Relaxed structures from a DFT study of these cases:
- an O vacancy with added H near the interface of amorphous HfO2 on amorphous InGa3Zn2O8
- an O vacancy near the interface of amorphous HfO2 on amorphous InGa3Zn2O8

They can include metastable forms and reference structures, such as a clean host or a free molecule. Learned potentials proposed many of the starting structures, and made any amorphous part.

A periodic cell (Ga30HHf40In10O159Zn20, charge +2, net moment 1 μB), relaxed in HSE06:
260
Lattice="11 0 0 0 11 0 0 0 25.96" pbc="T T T"
Ga 0.832 4.868 0.197
O 0.624 1.351 0.381
Ga 1.803 9.362 0.557
O 4.499 5.753 0.69
O 4.285 10.997 0.661
O 0.552 8.036 0.802
O 3.451 8.466 0.895
Zn 4.752 1.897 1.009
O 10.247 5.851 0.953
In 9.74 2.439 1.107
O 7.677 9.976 1.308
Zn 7.27 0.859 1.714
O 1.813 5.509 1.678
O 7.171 5.861 1.703
Zn 7.065 7.972 1.78
In 9.754 9.829 1.844
O 1.006 10.362 1.938
Ga 1.387 1.287 2.136
O 6.212 2.614 2.15
Zn 5.718 4.576 2.107
Ga 4.488 9.777 2.095
O 3.135 2.025 2.191
Ga 0.497 6.777 2.272
O 9.022 7.803 2.331
O 0.575 3.02 2.4
In 3.452 6.771 2.429
O 9.325 0.864 2.482
O 8.885 3.72 2.549
Ga 8.886 5.601 2.525
Zn 2.605 3.844 2.698
O 5.204 8.072 2.855
O 5.753 0.048 3
O 1.708 7.853 3.147
O 4.218 4.92 3.354
O 3.316 10.166 3.46
Zn 7.552 2.857 3.63
O 10.58 5.787 3.551
Zn 4.028 1.004 3.706
Ga 1.49 9.654 3.727
Ga 0.156 4.065 3.894
O 10.277 9.637 3.994
O 1.153 0.738 4.081
O 8.168 6.048 4.284
In 10.07 0.784 4.507
In 9.03 7.949 4.485
Ga 6.731 10.633 4.475
O 1.893 4.264 4.571
Ga 5.427 7.855 4.704
O 7.075 8.867 4.681
O 3.466 6.896 4.878
O 8.009 0.947 4.952
O 10.238 2.947 5.032
O 6.594 3.555 5.098
Ga 3.454 5.055 5.154
O 3.684 1.911 5.308
Ga 7.209 5.184 5.544
O 1.606 9.306 5.591
O 5.883 6.419 5.717
O 5.878 0.203 6.005
In 1.893 1.21 6.018
Ga 2.747 8.019 6.116
Zn 5.057 2.894 6.167
O 4.561 8.675 6.346
O 9.708 7.88 6.45
O 10.779 0.302 6.571
Zn 10.989 9.303 6.664
Ga 7.435 1.093 6.769
Ga 10.442 3.366 6.798
O 4.058 4.516 6.841
Ga 4.722 10.361 7.101
O 1.042 2.602 7.319
O 10.537 5.113 7.279
O 7.94 5.165 7.266
Zn 5.645 7.216 7.411
O 3.021 10.985 7.413
O 6.3 2.303 7.585
O 9.072 2.303 7.571
Ga 9.137 6.568 7.599
O 2.05 7.404 7.704
O 8.272 10.744 7.813
Ga 9.886 0.629 8.198
Zn 0.944 5.854 8.23
O 7.39 7.605 8.248
O 5.739 10.325 8.641
In 7.683 3.591 8.664
O 0.404 9.766 8.662
Ga 4.202 4.65 8.766
O 4.55 6.647 8.91
Ga 7.489 9.362 8.854
Ga 2.178 10.304 8.901
Zn 1.784 2.598 9.013
Zn 5.434 1.605 9.227
O 3.779 2.845 9.184
O 10.193 6.856 9.203
Ga 2.841 7.349 9.437
O 6.008 4.618 9.577
O 2.378 5.42 9.571
O 3.419 9.144 9.637
O 1.959 0.736 9.989
O 9.88 0.966 10.031
Ga 10.732 8.63 9.989
O 7.166 2.035 10.091
O 8.969 9.27 10.131
In 6.33 6.623 10.188
O 8.876 4.13 10.437
Ga 4.941 9.897 10.432
O 6.457 8.803 10.507
O 1.335 7.778 10.6
Ga 9.559 5.84 10.674
O 4.839 0.671 10.837
O 1.132 3.101 10.75
Ga 8.292 0.919 11.022
Zn 0.457 0.392 11.108
In 3.283 1.969 11.239
O 8.144 6.819 11.196
Ga 1.837 4.762 11.367
Zn 7.233 3.47 11.534
O 3.534 4.013 11.688
O 0 5.308 11.671
Ga 8.004 8.767 11.697
O 5.063 6.75 11.895
O 0.089 9.562 11.865
In 10.271 3.123 12.006
O 7.713 10.642 12.213
O 4.644 9.472 12.375
O 8.322 2.084 12.508
Ga 4.68 5.099 12.522
Ga 1.121 7.997 12.483
O 10.948 1.255 12.78
O 2.144 6.3 12.836
O 2.783 0.905 12.944
O 6.215 4.18 12.905
O 1.287 3.675 13.311
Zn 5.819 7.95 13.259
O 10.618 7.365 13.427
O 7.687 8.215 13.415
Zn 10.388 10.388 13.474
Zn 3.363 10.192 13.644
O 9.722 4.192 13.775
Hf 0.296 5.485 13.851
O 2.15 8.624 13.997
Hf 7.415 0.77 14.085
Hf 1.477 1.889 14.103
O 4.36 5.257 14.39
Zn 8.909 7.288 14.592
O 5.697 2.021 14.674
Hf 3.186 6.908 14.721
O 8.941 10.649 14.74
O 4.923 7.963 14.943
Hf 5.85 4.016 14.962
O 0.592 10.89 15.077
O 8.411 2.089 15.343
O 6.113 10.606 15.252
O 1.696 5.647 15.375
O 2.92 2.337 15.515
O 7.465 5.038 15.459
O 0.177 2.354 15.646
O 10.13 5.893 15.608
O 3.337 10.522 15.553
Hf 9.304 3.951 15.791
Hf 9.924 0.835 16.109
Hf 4.588 0.99 16.087
Hf 1.573 9.488 16.209
O 7.856 7.661 16.273
Hf 6.143 8.875 16.467
O 2.692 7.699 16.6
O 10.976 8.107 16.684
O 5.524 4.049 16.963
Hf 1.831 3.032 17.148
O 0.014 4.139 17.122
Hf 0.706 6.214 17.078
Hf 7.035 5.761 17.484
O 5.453 7.179 17.543
O 10.184 10.386 17.498
O 5.954 1.215 17.575
O 8.501 4.326 17.636
Hf 9.162 8.501 17.76
O 7.528 9.732 17.823
O 9.527 1.847 17.878
O 3.553 1.985 17.895
O 2.179 10.133 17.906
O 2.212 4.864 18.023
O 4.969 9.697 17.958
O 1.08 1.749 18.463
Hf 3.701 8.051 18.471
Hf 5.371 2.895 18.694
O 8.269 6.862 18.695
Hf 10.041 3.664 18.921
O 10.763 5.806 18.913
O 1.68 7.543 18.997
H 6.323 4.773 19.096
Hf 6.428 10.967 19.213
Hf 10.109 0.429 19.253
Hf 2.711 0.555 19.31
O 10.145 8.497 19.532
O 3.842 6.422 19.733
O 6.966 2.165 19.75
Hf 1.747 5.65 19.923
O 4.667 0.977 19.971
O 3.279 9.437 20.092
O 8.374 10.824 20.085
O 8.824 4.54 20.236
O 0.831 10.847 20.194
O 0.716 3.913 20.284
O 9.912 2.086 20.448
O 4.514 3.576 20.415
Hf 9.452 6.516 20.445
Hf 0.98 8.814 20.532
O 6.16 9.804 20.934
O 2.42 1.767 21.051
Hf 7.578 3.302 21.307
O 0.395 6.843 21.266
O 8.077 7.731 21.313
Hf 4.6 5.411 21.387
Hf 0.578 2.319 21.546
O 6.595 4.991 21.846
O 2.557 5.565 21.784
Hf 8.127 9.669 21.807
Hf 4.374 9.119 21.871
O 10.294 9.535 21.921
Hf 4.248 2.054 21.979
O 5.275 7.256 22.046
O 2.283 8.461 22.15
O 9.103 5.713 22.441
O 4.217 0.032 22.515
O 6.232 2.189 22.513
O 8.679 2.853 22.935
O 4.195 3.99 22.929
Hf 7.244 6.718 22.931
O 0.447 3.499 23.13
Hf 1.586 6.808 23.104
O 0.462 0.955 23.215
O 7.224 8.733 23.477
O 8.687 10.779 23.499
Hf 10.671 10.185 23.753
Hf 9.631 4.414 23.886
O 3.15 1.748 24.024
O 0.286 8.227 23.962
O 4.277 8.981 24.009
Hf 7.097 2.225 24.431
O 5.786 5.98 24.424
O 3.103 6.39 24.372
O 0.29 5.817 24.522
Hf 3.911 10.909 24.569
O 6.072 0.333 24.684
Hf 1.255 2.214 24.674
O 8.482 6.571 24.702
Hf 4.118 4.502 24.846
O 1.916 10.305 24.961
O 8.001 3.958 25.051
Hf 7.494 9.975 25.149
Hf 4.632 7.491 25.325
O 5.4 3.019 25.415
Hf 10.168 7.385 25.415
O 10.649 3.513 25.533
O 2.303 3.852 25.486
O 9.601 9.434 25.525
Zn 7.183 5.523 25.795
O 8.206 1.313 25.894
O 6.301 8.38 25.943

A periodic cell (Ga30Hf40In10O160Zn20), relaxed in r2SCAN:
260
Lattice="11 0 0 0 11 0 0 0 25.96" pbc="T T T"
Ga 0.872 4.837 0.213
O 0.666 1.329 0.349
Ga 1.84 9.355 0.533
O 4.31 0.016 0.629
O 4.433 5.828 0.573
O 0.603 8.004 0.772
O 3.497 8.49 0.836
O 10.296 5.819 0.932
Zn 4.844 1.908 1.049
In 9.763 2.42 1.095
O 7.719 9.962 1.304
O 1.859 5.476 1.676
Zn 7.326 0.824 1.77
O 7.13 5.78 1.788
Zn 7.066 7.938 1.8
In 9.799 9.802 1.84
O 1.044 10.346 1.908
Ga 1.433 1.272 2.127
Ga 4.514 9.763 2.064
O 3.186 2.015 2.16
O 6.354 2.502 2.179
Ga 0.571 6.764 2.272
O 9.023 7.754 2.275
O 0.612 3.016 2.354
In 3.537 6.722 2.393
O 9.36 0.859 2.492
O 8.965 3.732 2.549
Ga 8.92 5.625 2.517
Zn 2.647 3.808 2.715
Zn 6.004 4.372 2.709
O 5.237 8.053 2.829
O 5.77 10.993 2.984
O 1.795 7.85 3.095
O 4.241 4.884 3.366
O 3.349 10.156 3.44
O 10.626 5.808 3.543
Zn 4.085 0.979 3.694
Ga 1.539 9.632 3.724
Zn 7.874 2.694 3.769
Ga 0.145 4.05 3.861
O 1.207 0.74 4.047
O 10.342 9.593 3.956
O 8.224 6.044 4.281
In 10.134 0.723 4.548
In 9.072 7.94 4.495
Ga 6.744 10.621 4.482
O 1.883 4.225 4.558
Ga 5.429 7.871 4.706
O 7.106 8.853 4.658
O 6.541 3.679 4.795
O 8.032 0.967 4.945
O 3.466 6.871 4.885
O 10.167 2.959 4.999
O 3.743 1.986 5.223
Ga 3.438 5.028 5.173
Ga 7.233 5.2 5.528
O 1.62 9.274 5.582
O 5.909 6.433 5.707
O 5.904 0.181 6.019
In 1.962 1.268 6.001
Zn 5.135 2.925 6.091
Ga 2.757 7.989 6.144
O 4.573 8.663 6.359
O 9.711 7.901 6.478
O 10.847 0.311 6.57
Zn 0.023 9.293 6.69
Ga 7.473 1.051 6.81
Ga 10.444 3.373 6.783
O 4.111 4.502 6.836
Ga 4.744 10.342 7.147
O 1.1 2.706 7.261
O 10.504 5.133 7.267
O 7.902 5.16 7.256
O 3.042 0.017 7.397
Zn 5.644 7.194 7.418
O 6.335 2.342 7.514
O 9.117 2.276 7.582
Ga 9.111 6.582 7.617
O 2.021 7.411 7.734
O 8.326 10.709 7.825
Ga 9.953 0.585 8.243
Zn 0.926 5.84 8.235
O 7.373 7.598 8.299
In 7.72 3.577 8.66
O 0.362 9.811 8.674
O 5.762 10.387 8.682
Ga 4.218 4.62 8.771
O 4.547 6.594 8.906
Ga 7.45 9.383 8.906
Ga 2.178 10.309 8.874
Zn 1.746 2.591 8.997
Zn 5.437 1.528 9.165
O 3.767 2.829 9.171
O 10.184 6.864 9.224
Ga 2.84 7.36 9.47
O 2.347 5.437 9.597
O 3.454 9.15 9.55
O 6.031 4.549 9.691
O 1.942 0.734 9.98
O 7.177 1.98 10.03
Ga 10.703 8.648 10.005
O 9.903 1 10.087
In 6.327 6.615 10.203
O 8.936 9.265 10.168
O 8.841 4.139 10.482
O 1.321 7.837 10.642
O 6.424 8.821 10.577
Ga 4.849 9.893 10.638
O 1.092 3.091 10.739
Ga 9.539 5.861 10.688
O 4.88 0.72 10.863
Ga 8.278 0.894 11.015
Zn 0.489 0.406 11.173
In 3.288 1.965 11.213
Ga 1.804 4.753 11.333
O 8.134 6.816 11.294
Zn 7.059 3.471 11.448
O 3.474 3.994 11.749
O 10.986 5.303 11.678
Ga 7.965 8.726 11.757
O 5.045 6.641 11.877
O 0.032 9.601 11.924
In 10.185 3.13 11.95
O 4.409 9.347 12.343
O 7.935 10.608 12.306
O 8.128 2.095 12.514
Ga 1.038 8.046 12.522
Ga 4.67 5.04 12.561
O 10.784 1.276 12.812
O 2.631 0.901 12.889
O 2.085 6.337 12.881
O 6.178 4.088 13.006
Zn 5.608 8.06 13.124
O 1.209 3.653 13.339
Zn 10.005 10.451 13.334
O 10.501 7.336 13.403
O 7.509 8.226 13.5
Zn 3.332 10.205 13.555
O 9.639 4.208 13.784
Hf 0.248 5.47 13.834
Hf 7.316 0.913 14.079
Hf 1.371 1.855 14.091
O 1.968 8.619 14.121
O 4.291 5.237 14.448
Zn 8.801 7.234 14.523
Hf 3.115 6.914 14.695
O 5.588 2.059 14.801
O 8.76 10.705 14.828
O 4.835 7.976 14.919
Hf 5.782 4.047 15.045
O 5.975 10.646 15.129
O 0.43 10.924 15.092
O 8.303 2.175 15.367
O 1.647 5.596 15.382
O 2.808 2.281 15.546
O 7.39 5.13 15.477
O 3.168 10.536 15.463
O 10.091 5.917 15.619
O 0.077 2.387 15.664
Hf 9.207 4.021 15.789
Hf 4.509 0.864 16.126
Hf 9.821 0.869 16.112
Hf 1.458 9.506 16.09
O 7.838 7.65 16.292
Hf 6.155 8.937 16.254
O 2.581 7.667 16.59
O 10.914 8.113 16.716
Hf 0.664 6.225 17.034
Hf 1.717 2.988 17.126
O 5.562 4.179 17.14
O 10.932 4.148 17.156
O 5.408 7.402 17.427
Hf 6.949 5.952 17.507
O 10.123 10.417 17.513
O 5.968 1.258 17.556
O 4.837 9.921 17.599
O 8.391 4.418 17.666
Hf 9.124 8.54 17.773
O 7.452 9.758 17.798
O 9.443 1.875 17.909
O 3.494 1.953 17.907
O 2.167 10.024 17.887
O 2.186 4.801 18.038
Hf 3.68 8.282 18.27
O 1.013 1.657 18.447
Hf 5.263 2.829 18.676
O 8.238 6.928 18.725
Hf 9.906 3.687 18.907
O 10.737 5.841 18.908
O 1.867 7.472 19.117
Hf 6.498 0.041 19.201
Hf 10.155 0.463 19.244
Hf 2.711 0.503 19.313
O 5.616 5.806 19.423
O 4.261 6.435 19.479
O 10.18 8.488 19.519
O 6.951 2.207 19.724
O 4.677 0.955 19.929
Hf 1.659 5.542 19.887
O 3.372 9.486 20.038
O 8.412 10.832 20.072
O 8.716 4.587 20.228
O 0.851 10.826 20.221
O 0.605 3.884 20.269
O 4.505 3.535 20.419
O 9.822 2.1 20.491
Hf 9.446 6.525 20.468
Hf 1 8.78 20.521
O 6.195 9.817 20.896
O 2.41 1.783 21.019
O 0.393 6.808 21.266
O 8.079 7.723 21.319
Hf 7.647 3.216 21.357
Hf 4.744 5.394 21.363
Hf 0.55 2.289 21.56
O 2.679 5.678 21.597
Hf 4.422 9.12 21.848
Hf 8.157 9.662 21.811
O 6.675 4.904 21.938
O 10.314 9.49 21.919
Hf 4.242 2.069 22
O 5.324 7.251 22.056
O 2.311 8.469 22.109
O 9.159 5.713 22.444
O 4.234 0.033 22.475
O 6.255 2.145 22.497
O 4.224 4.006 22.916
O 8.726 2.831 23.001
Hf 7.3 6.688 22.98
O 0.489 3.51 23.098
Hf 1.622 6.789 23.064
O 0.468 0.944 23.194
O 7.296 8.706 23.496
O 8.724 10.779 23.472
Hf 10.714 10.153 23.753
O 0.339 8.194 23.942
O 3.173 1.743 23.973
Hf 9.631 4.436 23.951
O 4.308 8.997 23.965
O 3.162 6.39 24.251
O 5.857 5.96 24.425
Hf 7.121 2.19 24.45
O 0.338 5.795 24.506
O 6.09 0.305 24.642
Hf 3.934 10.904 24.557
Hf 1.285 2.203 24.657
O 8.527 6.446 24.736
Hf 4.157 4.51 24.869
O 1.919 10.291 24.91
O 8.033 3.906 25.134
Hf 7.535 9.988 25.168
Hf 4.673 7.493 25.292
O 5.43 2.999 25.397
Hf 10.207 7.355 25.414
O 10.689 3.486 25.509
O 2.336 3.839 25.456
O 9.636 9.401 25.485
O 8.247 1.224 25.846
Zn 7.125 5.423 25.895
O 6.343 8.373 25.933
